Relaxed crystal structures

LuCu6O8Cl (Fm-3m), relaxed in r2SCAN:
{"group": "Fm-3m", "cell": {"a": 9.139}, "sites": [["Lu", "4a", 0, 0, 0], ["Cu", "24d", 0, 0.25, 0.25], ["Cl", "4b", 0.5, 0.5, 0.5], ["O", "32f", 0.1435, 0.1435, 0.1435]]}

Cu2IO6 (P42/mnm), relaxed in r2SCAN:
{"group": "P4_2/mnm", "cell": {"a": 4.586, "c": 8.97}, "sites": [["I", "2a", 0, 0, 0], ["Cu", "4e", 0, 0, 0.3341], ["O", "4f", 0.2951, 0.2951, 0], ["O", "8j", 0.3094, 0.3094, 0.3394]]}

LiCu2IO6 (C2/m), relaxed in r2SCAN:
{"group": "C2/m", "cell": {"a": 5.561, "b": 8.647, "c": 6.313, "beta": 121.64}, "sites": [["I", "2a", 0, 0, 0], ["Cu", "4g", 0, 0.3323, 0], ["O", "8j", 0.2381, 0.1549, 0.2141], ["O", "4i", 0.7788, 0, 0.1573], ["Li", "2d", 0, 0.5, 0.5]]}

Cu2WO6 (P42/mnm), relaxed in r2SCAN:
{"group": "P4_2/mnm", "cell": {"a": 4.554, "c": 8.854}, "sites": [["W", "2a", 0, 0, 0], ["Cu", "4e", 0, 0, 0.3355], ["O", "4f", 0.3004, 0.3004, 0], ["O", "8j", 0.3036, 0.3036, 0.3393]]}
